Computed properties of Zr2CTe2 (I4/mmm)

Zr2CTe2 was modelled from Hf2CS2 (I-4m2; itself a randomly generated crystal) by replacing S by Te, then replacing Hf by Zr.

rev-vdW-DF2: plane-wave DFT (VASP), gave the structure

Computing times, on virtual CPUs of a shared server
Method | k-points | One run
rev-vdW-DF2 (VASP) | 9×9×9 | 3.4 min on 1 CPU
One run is the wall time to compute the 5-atom cell from scratch, at fixed geometry with those k-points, plus any analysis of its bands, orbitals and charges, which differs between methods.

A machine-learned potential finds that this structure, once disturbed, distorts and gains at least 23 meV per atom. The density of states is a broadened average over interpolated bands, and can be 20% or more from the value at the Fermi level itself. The orbitals' densities at the program's own Fermi level add up to more than the rev-vdW-DF2 density of states. Two such values in three are over 10% too low, and some by half. The formation energy's elemental references include diamond-cubic C.

The crystal is tetragonal (I4/mmm). Its primitive cell in fractional coordinates:
a, b, c = 4.49, 4.49, 7.206 Å; α, β, γ = 108.15°, 71.85°, 90°
C 0.5 0.5 0
Te 0.8463 0.1537 0.3075
Te 0.1537 0.8463 0.6925
Zr 0.5 0 0
Zr 0 0.5 0

Property | rev-vdW-DF2
Formation energy (eV/atom) | −0.538
Volume per atom (Å³) | 26.09
Density of states at E_F (states/eV per atom) | 0.28

It has no band gap in rev-vdW-DF2.